Relaxed surfaces of AgPd7O12 (P2/m)

Miller indices refer to the conventional cell with roughly a = 6.2 Å, b = 3.1 Å, c = 37.7 Å, beta = 108.2°. A slab's termination, or an adsorbate's site, needn't be the most stable one. Unless it was free, the lattice is the bulk crystal's, which may come from another functional.

A (001) slab (3 Ag, 36 O and 21 Pd atoms, net moment 0.5 μB), relaxed in r2SCAN with the first 43 atoms held:
60
Lattice="3.0748 0 0 0 6.238 0 0 0 48.7863" pbc="T T F"
O 1.537 0.975 11.631
O 0 4.575 11.909
O 0 2.429 13.345
Pd 1.537 1.224 13.779
Pd 0 4.333 13.83
O 0 0.016 14.237
O 1.537 1.513 15.769
O 0 4.101 15.784
Ag 0 0.154 16.773
Pd 1.537 3.269 16.774
O 0 2.435 17.766
O 1.537 5.031 17.768
O 0 0.294 19.321
Pd 0 2.215 19.727
Pd 1.537 5.317 19.754
O 0 4.117 20.176
O 0 2.022 21.667
O 1.537 5.557 21.881
Pd 1.537 1.28 22.699
Pd 0 4.398 22.699
O 1.537 3.247 23.518
O 0 0.537 23.732
O 0 4.661 25.237
Pd 0 0.335 25.674
Pd 1.537 3.454 25.674
O 0 2.247 26.11
O 0 0.134 27.615
O 1.537 3.662 27.829
Pd 0 2.51 28.649
Pd 1.537 5.629 28.649
O 1.537 1.351 29.466
O 0 4.886 29.68
O 0 2.792 31.171
Pd 1.537 1.591 31.593
Pd 0 4.693 31.621
O 0 0.376 32.027
O 1.537 1.877 33.579
O 0 4.473 33.581
Ag 0 0.517 34.574
Pd 1.537 3.639 34.573
O 0 2.807 35.563
O 1.537 5.395 35.579
O 0 0.655 37.111
O 0 4.327 7.039
Ag 0 0.059 7.625
Pd 1.537 3.22 7.647
O 0 2.06 8.166
O 0 5.901 9.771
O 1.537 3.312 10.142
Pd 0 2.176 10.867
Pd 1.537 5.263 10.854
Pd 0 2.577 37.521
Pd 1.537 5.682 37.558
O 0 4.476 37.961
O 0 2.367 39.458
O 1.537 5.918 39.685
Pd 1.537 1.624 40.501
Pd 0 4.732 40.47
O 1.537 3.627 41.201
O 0 0.914 41.533
